Relaxed crystal structures

Rb2Ni3Se4 (Fddd), relaxed in r2SCAN:
{"group": "Fddd", "origin": 2, "cell": {"a": 6.055, "b": 10.58, "c": 28.046}, "sites": [["Rb", "16g", 0.125, 0.125, 0.5478], ["Ni", "8a", 0.125, 0.125, 0.125], ["Ni", "16g", 0.125, 0.125, 0.3746], ["Se", "32h", 0.1224, 0.2913, 0.0706]]}

Rb2Pt3S4 (Fddd), relaxed in r2SCAN:
{"group": "Fddd", "origin": 2, "cell": {"a": 6.318, "b": 11.076, "c": 26.1}, "sites": [["Rb", "16g", 0.125, 0.125, 0.5489], ["Pt", "8a", 0.125, 0.125, 0.125], ["Pt", "16g", 0.125, 0.125, 0.3744], ["S", "32h", 0.1216, 0.2908, 0.0682]]}

Rb2Pd3Te4 (Fmmm), relaxed in r2SCAN:
{"group": "Fmmm", "cell": {"a": 6.81, "b": 11.878, "c": 14.345}, "sites": [["Rb", "8i", 0, 0, 0.141], ["Pd", "4b", 0, 0, 0.5], ["Pd", "8e", 0.25, 0.25, 0], ["Te", "16m", 0, 0.3342, 0.1219]]}

Na2Pd3Se4 (Fmmm), relaxed in r2SCAN:
{"group": "Fmmm", "cell": {"a": 7.066, "b": 10.141, "c": 12.784}, "sites": [["Na", "8d", 0.25, 0, 0.25], ["Pd", "4b", 0, 0, 0.5], ["Pd", "8e", 0.25, 0.25, 0], ["Se", "16m", 0, 0.3145, 0.1257]]}

Rb2Pt3Te4 (R-3m), relaxed in r2SCAN:
{"group": "R-3m", "cell": {"a": 6.949, "c": 22.67}, "sites": [["Rb", "6c", 0, 0, 0.0842], ["Pt", "9e", 0.5, 0, 0], ["Te", "6c", 0, 0, 0.2584], ["Te", "6c", 0, 0, 0.4086]]}

K2Ni3S4 (Fddd), relaxed in r2SCAN:
{"group": "Fddd", "origin": 2, "cell": {"a": 5.712, "b": 10.022, "c": 26.205}, "sites": [["K", "16g", 0.125, 0.125, 0.5458], ["Ni", "8a", 0.125, 0.125, 0.125], ["Ni", "16g", 0.125, 0.125, 0.3744], ["S", "32h", 0.121, 0.2911, 0.0699]]}

K2Pd3Te4 (Fmmm), relaxed in r2SCAN:
{"group": "Fmmm", "cell": {"a": 6.607, "b": 11.973, "c": 13.912}, "sites": [["K", "8i", 0, 0, 0.1391], ["Pd", "4b", 0, 0, 0.5], ["Pd", "8e", 0.25, 0.25, 0], ["Te", "16m", 0, 0.3373, 0.1271]]}
